Relaxed crystal structures

AgIn3As2Se2 (P-4m2), relaxed in HSEsol:
{"group": "P-4m2", "cell": {"a": 4.242, "c": 12.185}, "sites": [["Ag", "1a", 0, 0, 0], ["In", "1d", 0, 0, 0.5], ["In", "2f", 0.5, 0.5, 0.2509], ["As", "2g", 0, 0.5, 0.3751], ["Se", "2g", 0, 0.5, 0.8735]]}

CuAg7In24As16Se16 (P-42m), relaxed in HSEsol:
{"group": "P-42m", "cell": {"a": 12.006, "c": 12.13}, "sites": [["Cu", "1a", 0, 0, 0], ["Ag", "4n", 0.2464, 0.2464, -0.0049], ["Ag", "2e", 0.5, 0, 0], ["Ag", "1d", 0.5, 0.5, 0], ["In", "1c", 0, 0, 0.5], ["In", "4n", 0.2497, 0.2497, 0.5007], ["In", "2f", 0.5, 0, 0.5], ["In", "1b", 0.5, 0.5, 0.5], ["In", "8o", 0.2481, 0.0005, 0.2486], ["In", "8o", 0.2497, 0.4998, 0.2514], ["As", "4n", 0.125, 0.125, 0.3752], ["As", "4n", 0.3748, 0.3748, 0.3757], ["As", "8o", 0.3739, 0.8758, 0.3739], ["Se", "4n", 0.1161, 0.1161, 0.8792], ["Se", "4n", 0.3743, 0.3743, 0.8725], ["Se", "8o", 0.3743, 0.874, 0.8735]]}

Ag7BeCdIn23As16Se16 (P-42m), relaxed in HSEsol:
{"group": "P-42m", "cell": {"a": 12.029, "c": 12.011}, "sites": [["Be", "1a", 0, 0, 0], ["Ag", "4n", 0.2431, 0.2431, -0.0066], ["Ag", "2e", 0.5, 0, 0], ["Ag", "1d", 0.5, 0.5, 0], ["Cd", "1c", 0, 0, 0.5], ["In", "4n", 0.2487, 0.2487, 0.4993], ["In", "2f", 0.5, 0, 0.5], ["In", "1b", 0.5, 0.5, 0.5], ["In", "8o", 0.2482, 0.0068, 0.2469], ["In", "8o", 0.2502, 0.5007, 0.2515], ["As", "4n", 0.1243, 0.1243, 0.3752], ["As", "4n", 0.3749, 0.3749, 0.3758], ["As", "8o", 0.3719, 0.8767, 0.372], ["Se", "4n", 0.1087, 0.1087, 0.8863], ["Se", "4n", 0.3728, 0.3728, 0.8741], ["Se", "8o", 0.3762, 0.8721, 0.8764]]}

Ag7BeCdIn23As16Se16 (P1), relaxed in HSEsol:
{"group": "P1", "cell": {"a": 12.037, "b": 12.015, "c": 12.015, "alpha": 89.98, "beta": 89.95, "gamma": 90.04}, "sites": [["Be", "1a", -0.0019, 0.9971, 0.0002], ["Cd", "1a", 0.2509, 0.0032, 0.2369], ["Ag", "1a", 0.243, 0.2437, 0.9954], ["Ag", "1a", 0.756, 0.7545, 0.9939], ["Ag", "1a", 0.2445, 0.7566, 0.0078], ["Ag", "1a", 0.7563, 0.2437, 0.0076], ["Ag", "1a", 0.5035, -0.0014, 0.0016], ["Ag", "1a", 0.0011, 0.4999, -0.0001], ["Ag", "1a", 0.4988, 0.4999, 0.001], ["In", "1a", 0.0023, 0.0027, 0.4985], ["In", "1a", 0.2472, 0.2478, 0.4995], ["In", "1a", 0.751, 0.7508, 0.5017], ["In", "1a", 0.2525, 0.7525, 0.4968], ["In", "1a", 0.7503, 0.2497, 0.4985], ["In", "1a", 0.4989, -0.0018, 0.4987], ["In", "1a", 0.0008, 0.5008, 0.4997], ["In", "1a", 0.4998, 0.4994, 0.5002], ["In", "1a", 0.7514, 0.9966, 0.2476], ["In", "1a", 0.0046, 0.7519, 0.7534], ["In", "1a", 0.9964, 0.2487, 0.7536], ["In", "1a", 0.7513, 0.0043, 0.7527], ["In", "1a", 0.2488, 0.9963, 0.754], ["In", "1a", 0.9968, 0.7539, 0.2436], ["In", "1a", 0.006, 0.2466, 0.2504], ["In", "1a", 0.2505, 0.5005, 0.2522], ["In", "1a", 0.7507, 0.5, 0.2515], ["In", "1a", 0.5, 0.7498, 0.7487], ["In", "1a", 0.4989, 0.2499, 0.7495], ["In", "1a", 0.7496, 0.5, 0.749], ["In", "1a", 0.2506, 0.5, 0.7485], ["In", "1a", 0.4993, 0.7506, 0.2559], ["In", "1a", 0.4994, 0.2501, 0.2479], ["As", "1a", 0.1286, 0.1212, 0.3723], ["As", "1a", 0.8762, 0.8757, 0.3757], ["As", "1a", 0.1254, 0.8756, 0.6245], ["As", "1a", 0.8755, 0.1251, 0.6247], ["As", "1a", 0.3749, 0.3738, 0.376], ["As", "1a", 0.6267, 0.6245, 0.3769], ["As", "1a", 0.3745, 0.6256, 0.6239], ["As", "1a", 0.6251, 0.3742, 0.6248], ["As", "1a", 0.372, 0.8791, 0.3704], ["As", "1a", 0.6265, 0.1245, 0.372], ["As", "1a", 0.8769, 0.6274, 0.6285], ["As", "1a", 0.1239, 0.373, 0.6278], ["As", "1a", 0.6275, 0.8768, 0.628], ["As", "1a", 0.3725, 0.1237, 0.6275], ["As", "1a", 0.1235, 0.6294, 0.3716], ["As", "1a", 0.8769, 0.3731, 0.3724], ["Se", "1a", 0.1081, 0.1087, 0.8871], ["Se", "1a", 0.8888, 0.8904, 0.8852], ["Se", "1a", 0.1045, 0.8888, 0.1084], ["Se", "1a", 0.8909, 0.1091, 0.1142], ["Se", "1a", 0.3722, 0.3734, 0.874], ["Se", "1a", 0.6263, 0.6266, 0.8739], ["Se", "1a", 0.3737, 0.6278, 0.1277], ["Se", "1a", 0.6285, 0.3748, 0.126], ["Se", "1a", 0.376, 0.8732, 0.8761], ["Se", "1a", 0.6259, 0.1276, 0.875], ["Se", "1a", 0.8733, 0.6243, 0.1245], ["Se", "1a", 0.1265, 0.3752, 0.1262], ["Se", "1a", 0.6264, 0.8707, 0.1266], ["Se", "1a", 0.3803, 0.1309, 0.1189], ["Se", "1a", 0.128, 0.6253, 0.8753], ["Se", "1a", 0.8729, 0.3752, 0.8758]]}

Ag7In24GeBAs16Se15 (Cm), relaxed in HSEsol:
{"group": "Cm", "cell": {"a": 17.044, "b": 17.101, "c": 11.933, "beta": 90.3}, "sites": [["B", "2a", 0.0022, 0, 1.0069], ["Ag", "2a", 0.2448, 0, 0.991], ["Ag", "2a", 0.5024, 0, 0.0004], ["Ag", "2a", 0.762, 0, 0.9885], ["Ag", "4b", 0.0013, 0.2406, 0.0048], ["Ag", "4b", 0.25, 0.2517, 0], ["In", "2a", 0.0004, 0, 0.5047], ["In", "2a", 0.2487, 0, 0.506], ["In", "2a", 0.4989, 0, 0.4988], ["In", "2a", 0.7501, 0, 0.5026], ["In", "4b", 0.0004, 0.2484, 0.4988], ["In", "4b", 0.2494, 0.2493, 0.5014], ["In", "4b", 0.1261, 0.1211, 0.2444], ["In", "4b", 0.3748, 0.1249, 0.2501], ["In", "4b", 0.623, 0.1248, 0.2497], ["In", "4b", 0.8706, 0.1211, 0.2465], ["In", "4b", 0.1237, 0.1208, 0.7731], ["In", "4b", 0.3744, 0.1247, 0.7473], ["In", "4b", 0.6254, 0.1237, 0.7482], ["In", "4b", 0.8813, 0.1278, 0.7549], ["As", "2a", 0.124, 0, 0.3754], ["As", "2a", 0.3723, 0, 0.3752], ["As", "2a", 0.6246, 0, 0.375], ["As", "2a", 0.8754, 0, 0.3771], ["As", "4b", 0.1239, 0.2476, 0.3694], ["As", "4b", 0.3748, 0.2523, 0.3709], ["As", "4b", 0.0045, 0.1253, 0.6284], ["As", "4b", 0.2449, 0.1252, 0.6317], ["As", "4b", 0.4998, 0.1253, 0.6228], ["As", "4b", 0.7534, 0.1242, 0.6294], ["Ge", "2a", 0.105, 0, 0.9093], ["Se", "2a", 0.374, 0, 0.8739], ["Se", "2a", 0.6296, 0, 0.8749], ["Se", "2a", 0.9016, 0, 0.896], ["Se", "4b", 0.124, 0.2551, 0.8763], ["Se", "4b", 0.376, 0.2479, 0.8768], ["Se", "4b", -0.0031, 0.1022, 0.1073], ["Se", "4b", 0.2502, 0.1244, 0.121], ["Se", "4b", 0.4983, 0.1289, 0.1231], ["Se", "4b", 0.7469, 0.1221, 0.1225]]}

CaAg7BeIn23As16Se16 (P1), relaxed in HSEsol:
{"group": "P1", "cell": {"a": 12.09, "b": 12.021, "c": 11.999, "alpha": 90.1, "beta": 89.57, "gamma": 89.75}, "sites": [["Be", "1a", 0.9892, 0.9947, 0.9954], ["Ca", "1a", 0.2637, -0.006, 0.1941], ["Ag", "1a", 0.2357, 0.2433, 0.994], ["Ag", "1a", 0.7539, 0.7532, 0.9933], ["Ag", "1a", 0.2447, 0.753, 0.0055], ["Ag", "1a", 0.7545, 0.2417, 0.0055], ["Ag", "1a", 0.5056, -0.0038, 0.0036], ["Ag", "1a", 0.002, 0.498, -0.0024], ["Ag", "1a", 0.4952, 0.4986, 0.0008], ["In", "1a", 0.007, 0.004, 0.4938], ["In", "1a", 0.247, 0.244, 0.4949], ["In", "1a", 0.7517, 0.7507, 0.5025], ["In", "1a", 0.2539, 0.7538, 0.4958], ["In", "1a", 0.7511, 0.2502, 0.4988], ["In", "1a", 0.4995, 0.9982, 0.4993], ["In", "1a", 0.0019, 0.5003, 0.4992], ["In", "1a", 0.5006, 0.4996, 0.5022], ["In", "1a", 0.7517, 0.9973, 0.2476], ["In", "1a", 0.004, 0.752, 0.7522], ["In", "1a", 0.9962, 0.2495, 0.7513], ["In", "1a", 0.7516, 0.0056, 0.7477], ["In", "1a", 0.2479, 0.9968, 0.753], ["In", "1a", 0.9923, 0.75, 0.2446], ["In", "1a", 0.0093, 0.243, 0.2529], ["In", "1a", 0.2515, 0.5007, 0.2524], ["In", "1a", 0.7549, 0.499, 0.251], ["In", "1a", 0.4998, 0.7506, 0.7497], ["In", "1a", 0.4975, 0.2499, 0.7511], ["In", "1a", 0.7491, 0.5, 0.749], ["In", "1a", 0.2507, 0.4992, 0.7453], ["In", "1a", 0.5023, 0.7485, 0.2619], ["In", "1a", 0.507, 0.258, 0.2493], ["As", "1a", 0.1382, 0.113, 0.363], ["As", "1a", 0.876, 0.8767, 0.3765], ["As", "1a", 0.1253, 0.876, 0.624], ["As", "1a", 0.8783, 0.1252, 0.6213], ["As", "1a", 0.3758, 0.3754, 0.3773], ["As", "1a", 0.6304, 0.6216, 0.379], ["As", "1a", 0.3746, 0.6275, 0.6243], ["As", "1a", 0.6247, 0.3736, 0.6265], ["As", "1a", 0.3737, 0.8811, 0.3712], ["As", "1a", 0.627, 0.1258, 0.3729], ["As", "1a", 0.877, 0.6269, 0.6287], ["As", "1a", 0.1253, 0.3714, 0.625], ["As", "1a", 0.6269, 0.877, 0.628], ["As", "1a", 0.3721, 0.1245, 0.6278], ["As", "1a", 0.1239, 0.6304, 0.3718], ["As", "1a", 0.8791, 0.3719, 0.3728], ["Se", "1a", 0.1047, 0.1074, 0.8868], ["Se", "1a", 0.8829, 0.89, 0.8809], ["Se", "1a", 0.0884, 0.8761, 0.0952], ["Se", "1a", 0.8897, 0.1095, 0.1138], ["Se", "1a", 0.3684, 0.374, 0.8741], ["Se", "1a", 0.6241, 0.6261, 0.8745], ["Se", "1a", 0.3746, 0.6306, 0.1302], ["Se", "1a", 0.6328, 0.3799, 0.1241], ["Se", "1a", 0.3747, 0.8756, 0.8782], ["Se", "1a", 0.6259, 0.126, 0.873], ["Se", "1a", 0.8727, 0.6232, 0.1224], ["Se", "1a", 0.1254, 0.3764, 0.1283], ["Se", "1a", 0.6265, 0.8698, 0.1294], ["Se", "1a", 0.3982, 0.1537, 0.1038], ["Se", "1a", 0.1273, 0.6242, 0.8728], ["Se", "1a", 0.8722, 0.3748, 0.8753]]}

MgAg7BeIn23As16Se16 (P1), relaxed in HSEsol:
{"group": "P1", "cell": {"a": 12.033, "b": 12.007, "c": 12.002, "alpha": 90, "beta": 89.91, "gamma": 90.01}, "sites": [["Be", "1a", 0.9975, 0.9975, -0.0005], ["Mg", "1a", 0.2501, 0.0016, 0.2304], ["Ag", "1a", 0.2444, 0.2415, 0.9971], ["Ag", "1a", 0.756, 0.7546, 0.9941], ["Ag", "1a", 0.2439, 0.7576, 0.0094], ["Ag", "1a", 0.7558, 0.2433, 0.0071], ["Ag", "1a", 0.502, 0.9996, 0.0028], ["Ag", "1a", 0.0021, 0.4996, -0.0005], ["Ag", "1a", 0.498, 0.4996, 0.0006], ["In", "1a", 0.0036, 0.0033, 0.4974], ["In", "1a", 0.247, 0.2467, 0.4984], ["In", "1a", 0.751, 0.7507, 0.5018], ["In", "1a", 0.2533, 0.7534, 0.4961], ["In", "1a", 0.7508, 0.2497, 0.4985], ["In", "1a", 0.4981, 0.9978, 0.4977], ["In", "1a", 0.001, 0.5006, 0.4994], ["In", "1a", 0.5002, 0.4997, 0.5003], ["In", "1a", 0.7516, 0.9966, 0.2471], ["In", "1a", 0.0049, 0.7518, 0.7533], ["In", "1a", 0.9966, 0.2489, 0.7535], ["In", "1a", 0.7513, 0.0042, 0.7521], ["In", "1a", 0.2489, 0.9963, 0.7538], ["In", "1a", 0.9966, 0.7534, 0.2445], ["In", "1a", 0.0076, 0.2453, 0.251], ["In", "1a", 0.2507, 0.5005, 0.2518], ["In", "1a", 0.751, 0.4997, 0.2509], ["In", "1a", 0.5, 0.75, 0.749], ["In", "1a", 0.4989, 0.2497, 0.7494], ["In", "1a", 0.7497, 0.5001, 0.7492], ["In", "1a", 0.2507, 0.4997, 0.7483], ["In", "1a", 0.4989, 0.7515, 0.2567], ["In", "1a", 0.4999, 0.2504, 0.2489], ["As", "1a", 0.1323, 0.1179, 0.3693], ["As", "1a", 0.8761, 0.876, 0.3759], ["As", "1a", 0.1255, 0.8756, 0.6243], ["As", "1a", 0.8763, 0.1249, 0.6243], ["As", "1a", 0.3749, 0.3743, 0.3763], ["As", "1a", 0.6269, 0.6246, 0.3765], ["As", "1a", 0.3746, 0.626, 0.6239], ["As", "1a", 0.6253, 0.3742, 0.6249], ["As", "1a", 0.3696, 0.8816, 0.368], ["As", "1a", 0.627, 0.1244, 0.3722], ["As", "1a", 0.877, 0.6273, 0.6285], ["As", "1a", 0.1243, 0.3725, 0.6272], ["As", "1a", 0.6269, 0.8769, 0.6276], ["As", "1a", 0.3725, 0.1237, 0.6274], ["As", "1a", 0.124, 0.6294, 0.3719], ["As", "1a", 0.8775, 0.3726, 0.372], ["Se", "1a", 0.1082, 0.109, 0.8872], ["Se", "1a", 0.8887, 0.8904, 0.8851], ["Se", "1a", 0.1042, 0.8905, 0.1098], ["Se", "1a", 0.8908, 0.1094, 0.1138], ["Se", "1a", 0.3715, 0.3726, 0.8744], ["Se", "1a", 0.6262, 0.6265, 0.8743], ["Se", "1a", 0.374, 0.6283, 0.1278], ["Se", "1a", 0.6281, 0.3747, 0.1257], ["Se", "1a", 0.3757, 0.8734, 0.8766], ["Se", "1a", 0.6255, 0.1269, 0.8751], ["Se", "1a", 0.8738, 0.6243, 0.1242], ["Se", "1a", 0.1269, 0.3749, 0.126], ["Se", "1a", 0.6262, 0.8709, 0.1264], ["Se", "1a", 0.379, 0.1291, 0.1234], ["Se", "1a", 0.1287, 0.6258, 0.8756], ["Se", "1a", 0.873, 0.3752, 0.876]]}

MgAg7BeIn23As16Se16 (P1), relaxed in r2SCAN:
{"group": "P1", "cell": {"a": 12.143, "b": 12.116, "c": 12.112, "alpha": 90, "beta": 89.91, "gamma": 90.01}, "sites": [["Be", "1a", 0.9982, 0.9977, 0.9998], ["Mg", "1a", 0.2497, 0.0014, 0.2299], ["Ag", "1a", 0.2449, 0.242, 0.9971], ["Ag", "1a", 0.7561, 0.7546, 0.9942], ["Ag", "1a", 0.2443, 0.7571, 0.009], ["Ag", "1a", 0.7554, 0.2434, 0.007], ["Ag", "1a", 0.5015, -0.0004, 0.0028], ["Ag", "1a", 0.0019, 0.4995, -0.0006], ["Ag", "1a", 0.4983, 0.4994, 0.0005], ["In", "1a", 0.0039, 0.0036, 0.497], ["In", "1a", 0.247, 0.2467, 0.4981], ["In", "1a", 0.7511, 0.7509, 0.5014], ["In", "1a", 0.2537, 0.7536, 0.496], ["In", "1a", 0.7509, 0.2499, 0.4984], ["In", "1a", 0.498, 0.9977, 0.4975], ["In", "1a", 0.001, 0.5007, 0.4993], ["In", "1a", 0.5003, 0.4999, 0.5001], ["In", "1a", 0.7518, 0.9967, 0.2463], ["In", "1a", 0.0049, 0.7523, 0.7537], ["In", "1a", 0.9967, 0.2488, 0.754], ["In", "1a", 0.7514, 0.0044, 0.7525], ["In", "1a", 0.2488, 0.9965, 0.7542], ["In", "1a", 0.9972, 0.7536, 0.244], ["In", "1a", 0.0079, 0.2451, 0.2504], ["In", "1a", 0.2508, 0.5006, 0.2509], ["In", "1a", 0.751, 0.4998, 0.2503], ["In", "1a", 0.5001, 0.7501, 0.7497], ["In", "1a", 0.4989, 0.2499, 0.7498], ["In", "1a", 0.7497, 0.5003, 0.7496], ["In", "1a", 0.2507, 0.4999, 0.7487], ["In", "1a", 0.4984, 0.7521, 0.256], ["In", "1a", 0.4998, 0.2501, 0.2485], ["As", "1a", 0.133, 0.1176, 0.3685], ["As", "1a", 0.8764, 0.8761, 0.3754], ["As", "1a", 0.1256, 0.8757, 0.6243], ["As", "1a", 0.8764, 0.125, 0.6243], ["As", "1a", 0.375, 0.3744, 0.3759], ["As", "1a", 0.6267, 0.625, 0.3758], ["As", "1a", 0.3748, 0.6261, 0.6241], ["As", "1a", 0.6254, 0.3744, 0.625], ["As", "1a", 0.3689, 0.8825, 0.3672], ["As", "1a", 0.6272, 0.1243, 0.3719], ["As", "1a", 0.8771, 0.6276, 0.6286], ["As", "1a", 0.1243, 0.3724, 0.6274], ["As", "1a", 0.627, 0.8769, 0.6277], ["As", "1a", 0.3726, 0.1238, 0.6275], ["As", "1a", 0.1244, 0.6294, 0.3716], ["As", "1a", 0.8777, 0.3725, 0.3714], ["Se", "1a", 0.1088, 0.1095, 0.8886], ["Se", "1a", 0.8887, 0.8905, 0.8865], ["Se", "1a", 0.1058, 0.8909, 0.1092], ["Se", "1a", 0.8907, 0.1099, 0.1122], ["Se", "1a", 0.3717, 0.3728, 0.8756], ["Se", "1a", 0.6264, 0.6267, 0.8758], ["Se", "1a", 0.3742, 0.6283, 0.1261], ["Se", "1a", 0.6279, 0.3744, 0.1243], ["Se", "1a", 0.3757, 0.8736, 0.8777], ["Se", "1a", 0.6252, 0.1268, 0.8762], ["Se", "1a", 0.8742, 0.6245, 0.1231], ["Se", "1a", 0.1269, 0.375, 0.1246], ["Se", "1a", 0.6261, 0.8713, 0.125], ["Se", "1a", 0.3782, 0.1283, 0.1233], ["Se", "1a", 0.1284, 0.6257, 0.8765], ["Se", "1a", 0.8729, 0.3752, 0.8771]]}

MgAg7BeIn23As16Se16 (P-42m), relaxed in HSEsol:
{"group": "P-42m", "cell": {"a": 11.942, "c": 12.117}, "sites": [["Mg", "1a", 0, 0, 0], ["Ag", "4n", 0.2482, 0.2482, 0.0015], ["Ag", "2e", 0.5, 0, 0], ["Ag", "1d", 0.5, 0.5, 0], ["Be", "1c", 0, 0, 0.5], ["In", "4n", 0.245, 0.245, 0.4976], ["In", "2f", 0.5, 0, 0.5], ["In", "1b", 0.5, 0.5, 0.5], ["In", "8o", 0.2455, 0.0048, 0.2585], ["In", "8o", 0.25, 0.5, 0.2506], ["As", "4n", 0.1108, 0.1108, 0.3904], ["As", "4n", 0.3733, 0.3733, 0.3757], ["As", "8o", 0.374, 0.8747, 0.3748], ["Se", "4n", 0.1225, 0.1225, 0.8734], ["Se", "4n", 0.3737, 0.3737, 0.8752], ["Se", "8o", 0.3728, 0.8768, 0.8715]]}

Ag7BeZnIn23As16Se16 (P1), relaxed in HSEsol:
{"group": "P1", "cell": {"a": 12, "b": 11.997, "c": 11.992, "alpha": 89.96, "beta": 90.03, "gamma": 90.03}, "sites": [["Be", "1a", 0.002, 0.9986, 0.0029], ["Zn", "1a", 0.2492, 0.0049, 0.2448], ["Ag", "1a", 0.2474, 0.2416, 0.998], ["Ag", "1a", 0.7564, 0.7564, 0.9942], ["Ag", "1a", 0.2414, 0.7602, 0.011], ["Ag", "1a", 0.7553, 0.2434, 0.007], ["Ag", "1a", 0.4972, 0.0028, 0.0041], ["Ag", "1a", 0.001, 0.5012, -0.0003], ["Ag", "1a", 0.4991, 0.5001, 0.0008], ["In", "1a", 0.0033, 0.0028, 0.4971], ["In", "1a", 0.2472, 0.2467, 0.4983], ["In", "1a", 0.7505, 0.7506, 0.501], ["In", "1a", 0.2527, 0.7539, 0.4954], ["In", "1a", 0.7508, 0.2496, 0.4979], ["In", "1a", 0.497, 0.9977, 0.4966], ["In", "1a", 0.0006, 0.5005, 0.4992], ["In", "1a", 0.5001, 0.5002, 0.4993], ["In", "1a", 0.7516, 0.9964, 0.2467], ["In", "1a", 0.0051, 0.752, 0.7536], ["In", "1a", 0.9969, 0.2483, 0.7541], ["In", "1a", 0.7519, 0.0035, 0.7531], ["In", "1a", 0.2492, 0.9963, 0.7541], ["In", "1a", 0.9993, 0.7556, 0.2438], ["In", "1a", 0.0083, 0.2452, 0.2491], ["In", "1a", 0.2504, 0.5007, 0.2512], ["In", "1a", 0.7499, 0.4999, 0.2505], ["In", "1a", 0.5001, 0.75, 0.749], ["In", "1a", 0.4997, 0.2497, 0.7487], ["In", "1a", 0.75, 0.5001, 0.7491], ["In", "1a", 0.2509, 0.4998, 0.7483], ["In", "1a", 0.4964, 0.7538, 0.2538], ["In", "1a", 0.4967, 0.2474, 0.2489], ["As", "1a", 0.1326, 0.1173, 0.3686], ["As", "1a", 0.8762, 0.8755, 0.3754], ["As", "1a", 0.1255, 0.8757, 0.6243], ["As", "1a", 0.8763, 0.1247, 0.6245], ["As", "1a", 0.3745, 0.3741, 0.3759], ["As", "1a", 0.625, 0.6263, 0.3747], ["As", "1a", 0.3746, 0.6262, 0.6232], ["As", "1a", 0.6257, 0.3745, 0.6241], ["As", "1a", 0.3661, 0.8839, 0.3653], ["As", "1a", 0.6268, 0.1238, 0.3719], ["As", "1a", 0.877, 0.6275, 0.6282], ["As", "1a", 0.124, 0.3722, 0.6272], ["As", "1a", 0.6267, 0.8769, 0.6271], ["As", "1a", 0.3727, 0.1235, 0.6272], ["As", "1a", 0.1239, 0.629, 0.3717], ["As", "1a", 0.8777, 0.3721, 0.371], ["Se", "1a", 0.1099, 0.1094, 0.8877], ["Se", "1a", 0.8917, 0.891, 0.8869], ["Se", "1a", 0.1121, 0.8971, 0.1177], ["Se", "1a", 0.8911, 0.1094, 0.1134], ["Se", "1a", 0.3728, 0.3724, 0.8742], ["Se", "1a", 0.6272, 0.6269, 0.8744], ["Se", "1a", 0.373, 0.628, 0.1261], ["Se", "1a", 0.6262, 0.3725, 0.1263], ["Se", "1a", 0.3756, 0.8726, 0.8767], ["Se", "1a", 0.6247, 0.126, 0.8757], ["Se", "1a", 0.8739, 0.6258, 0.1248], ["Se", "1a", 0.1272, 0.3753, 0.1245], ["Se", "1a", 0.6251, 0.8727, 0.1246], ["Se", "1a", 0.3699, 0.1218, 0.1308], ["Se", "1a", 0.1294, 0.6261, 0.876], ["Se", "1a", 0.8731, 0.3749, 0.8763]]}

Ag7BeHgIn23As16Se16 (P1), relaxed in HSEsol:
{"group": "P1", "cell": {"a": 12.044, "b": 12.017, "c": 12.015, "alpha": 89.99, "beta": 89.96, "gamma": 90.05}, "sites": [["Be", "1a", 0.9987, 0.9961, 0.0013], ["Hg", "1a", 0.258, 0.0103, 0.2514], ["Ag", "1a", 0.2427, 0.2436, 0.995], ["Ag", "1a", 0.7566, 0.7542, 0.9941], ["Ag", "1a", 0.2423, 0.7597, 0.0106], ["Ag", "1a", 0.7563, 0.2441, 0.0076], ["Ag", "1a", 0.5036, 0.9981, 0.0005], ["Ag", "1a", 0.0017, 0.5005, -0.001], ["Ag", "1a", 0.4987, 0.5001, 0.0009], ["In", "1a", 0.001, 0.0013, 0.4992], ["In", "1a", 0.2473, 0.2491, 0.5006], ["In", "1a", 0.7508, 0.7505, 0.5018], ["In", "1a", 0.2514, 0.7512, 0.4975], ["In", "1a", 0.7502, 0.2496, 0.4984], ["In", "1a", 0.5001, 0.9981, 0.4999], ["In", "1a", 0.0008, 0.501, 0.4994], ["In", "1a", 0.4997, 0.4991, 0.4999], ["In", "1a", 0.7513, 0.9965, 0.2482], ["In", "1a", 0.0046, 0.7517, 0.7538], ["In", "1a", 0.9965, 0.2485, 0.7536], ["In", "1a", 0.7517, 0.0042, 0.7536], ["In", "1a", 0.2489, 0.9964, 0.7544], ["In", "1a", 0.9977, 0.7553, 0.2417], ["In", "1a", 0.0047, 0.2473, 0.2483], ["In", "1a", 0.2503, 0.5006, 0.2523], ["In", "1a", 0.7511, 0.5003, 0.2517], ["In", "1a", 0.4998, 0.7497, 0.7489], ["In", "1a", 0.4988, 0.2499, 0.7491], ["In", "1a", 0.7497, 0.5, 0.749], ["In", "1a", 0.2506, 0.5003, 0.7494], ["In", "1a", 0.5001, 0.7494, 0.2537], ["In", "1a", 0.4996, 0.2501, 0.2471], ["As", "1a", 0.1251, 0.1243, 0.3747], ["As", "1a", 0.876, 0.8747, 0.3754], ["As", "1a", 0.1254, 0.8755, 0.6248], ["As", "1a", 0.8752, 0.125, 0.6249], ["As", "1a", 0.3749, 0.3735, 0.3755], ["As", "1a", 0.6265, 0.6244, 0.3768], ["As", "1a", 0.3746, 0.625, 0.6241], ["As", "1a", 0.6252, 0.3742, 0.6246], ["As", "1a", 0.3748, 0.876, 0.373], ["As", "1a", 0.6261, 0.1246, 0.372], ["As", "1a", 0.8769, 0.6273, 0.6285], ["As", "1a", 0.1237, 0.3738, 0.6286], ["As", "1a", 0.6281, 0.8765, 0.629], ["As", "1a", 0.3723, 0.1235, 0.6274], ["As", "1a", 0.1228, 0.6296, 0.3709], ["As", "1a", 0.8768, 0.373, 0.3724], ["Se", "1a", 0.108, 0.1085, 0.8872], ["Se", "1a", 0.8893, 0.8903, 0.8857], ["Se", "1a", 0.1056, 0.8923, 0.1115], ["Se", "1a", 0.8901, 0.1089, 0.1139], ["Se", "1a", 0.3724, 0.3731, 0.8741], ["Se", "1a", 0.6265, 0.6265, 0.8739], ["Se", "1a", 0.3729, 0.6278, 0.1268], ["Se", "1a", 0.6287, 0.3753, 0.126], ["Se", "1a", 0.3754, 0.8725, 0.8763], ["Se", "1a", 0.6259, 0.128, 0.875], ["Se", "1a", 0.8737, 0.624, 0.1245], ["Se", "1a", 0.1267, 0.3754, 0.1256], ["Se", "1a", 0.6267, 0.8711, 0.1261], ["Se", "1a", 0.3808, 0.1308, 0.118], ["Se", "1a", 0.129, 0.6265, 0.876], ["Se", "1a", 0.8731, 0.3752, 0.8757]]}
